Computed properties of YAgOSe (P4/nmm)

YAgOSe was built from LaAgOSe (P4/nmm; itself a constructed crystal) by replacing La by Y.

How was it computed?
VASP relaxed the cell in HSE06, with PBE PAW potentials (O, Se, Y_sv, Ag), a 520 eV cutoff, Gaussian smearing of 0.02 eV, 25% exact exchange screened at 0.2 1/Å, and energies, forces and stresses corrected to twice the k-points along each axis by r2SCAN's change. A copy was also relaxed with r2SCAN (VASP) and the machine-learned potential MACE-MPA-0.

Computing times, on virtual CPUs of a shared AMD EPYC server
Method | k-points | One run
HSE06 (VASP) | 4×4×2 | 8.8 min on 16 CPUs
r2SCAN (VASP) | 6×6×3 | 3.6 min on 1 CPU
SCAN (VASP) | 6×6×3 | 4.9 min on 1 CPU
rMS-RPBEl (VASP) | 6×6×3 | 3.6 min on 1 CPU
MACE-MPA-0 | n/a | under 1 s on 1 CPU
One run is the wall time to compute the 8-atom cell from scratch, at fixed geometry with those k-points, plus any analysis of its bands, orbitals and charges, which differs between methods. Semilocal runs correct the energies, forces and stresses of HSE06 (VASP) for a coarse k-mesh, and a single run's time leaves them out.

A machine-learned potential finds that this structure, once disturbed, distorts and gains at least 11 meV per atom. The HSE06 k-mesh is coarse, which can put its gap about 0.05 eV off.

Where are the atoms?
The crystal is tetragonal, P4/nmm (No. 129, origin choice 1), with a = 3.947 Å, c = 9.370 Å. Its sites are O 2b (0, 0, 1/2); Se 2c (0, 1/2, 0.208); Ag 2a (0, 0, 0); Y 2c (1/2, 0, 0.385).

What does the calculation predict?
Property | HSE06 | r2SCAN | MACE-MPA-0
Band gap (eV) | 2.02 | 1.52 | n/a
Formation energy (eV/atom) | −2.132 | −2.191 | −1.970
Volume per atom (Å³) | 18.25 | 18.30 | 18.88
Bulk modulus (GPa) | n/a | n/a | 63
Harmonic-mean electron mass (m_e) | n/a | 0.253 | n/a

In HSE06 the gap is direct; the valence edge is mainly Se p and Ag d; the conduction edge is mainly Ag s, Se s and Se p. PBEsol in the program VASP disagrees on the bulk modulus, giving 86 GPa. Local-orbital WC in the program SIESTA disagrees on the band gap, giving 1.01 eV.

What is known of its stability?
At 0 K, PBEsol in the program VASP finds no imaginary vibration at the zone centre, though MACE-MPA-0 finds it unstable, with imaginary vibration in a supercell of 32 atoms (down to 29i cm⁻¹).